Relaxed crystal structures

La3AgSnSe7 (P63), relaxed in r2SCAN+rVV10:
{"group": "P6_3", "cell": {"a": 10.839, "c": 6.26}, "sites": [["Ag", "2a", 0, 0, 0], ["La", "6c", 0.1347, 0.3576, 0.4409], ["Sn", "2b", "1/3", "2/3", 0.8586], ["Se", "2b", "1/3", "2/3", 0.2558], ["Se", "6c", 0.0886, 0.5734, 0.6914], ["Se", "6c", 0.1037, 0.2691, 0.9628]]}

Y3CuGeSe7 (P63), relaxed in r2SCAN+rVV10:
{"group": "P6_3", "cell": {"a": 10.249, "c": 6.085}, "sites": [["Y", "6c", 0.138, 0.3569, 0], ["Cu", "2a", 0, 0, 0.441], ["Ge", "2b", "1/3", "2/3", 0.584], ["Se", "2b", "1/3", "2/3", 0.201], ["Se", "6c", 0.0931, 0.5732, 0.7466], ["Se", "6c", 0.1041, 0.2617, 0.4601]]}

La3CuGeSe7 (P63), relaxed in r2SCAN+rVV10:
{"group": "P6_3", "cell": {"a": 10.717, "c": 6.154}, "sites": [["La", "6c", 0.1308, 0.3562, 0], ["Cu", "2a", 0, 0, 0.4725], ["Ge", "2b", "1/3", "2/3", 0.5853], ["Se", "2b", "1/3", "2/3", 0.2076], ["Se", "6c", 0.0927, 0.2524, 0.4834], ["Se", "6c", 0.1006, 0.5796, 0.7355]]}

Y3CuSnSe7 (P63), relaxed in r2SCAN+rVV10:
{"group": "P6_3", "cell": {"a": 10.161, "c": 6.443}, "sites": [["Y", "6c", 0.1539, 0.3584, 0], ["Cu", "2a", 0, 0, 0.3997], ["Sn", "2b", "1/3", "2/3", 0.5707], ["Se", "2b", "1/3", "2/3", 0.1806], ["Se", "6c", 0.0786, 0.5578, 0.7506], ["Se", "6c", 0.1178, 0.264, 0.4277]]}

Lu3CuGeSe7 (P63), relaxed in r2SCAN+rVV10:
{"group": "P6_3", "cell": {"a": 10.006, "c": 6.174}, "sites": [["Lu", "6c", 0.1507, 0.3587, 0], ["Cu", "2a", 0, 0, 0.4059], ["Ge", "2b", "1/3", "2/3", 0.5817], ["Se", "2b", "1/3", "2/3", 0.2001], ["Se", "6c", 0.0889, 0.5641, 0.7485], ["Se", "6c", 0.1167, 0.2668, 0.4344]]}
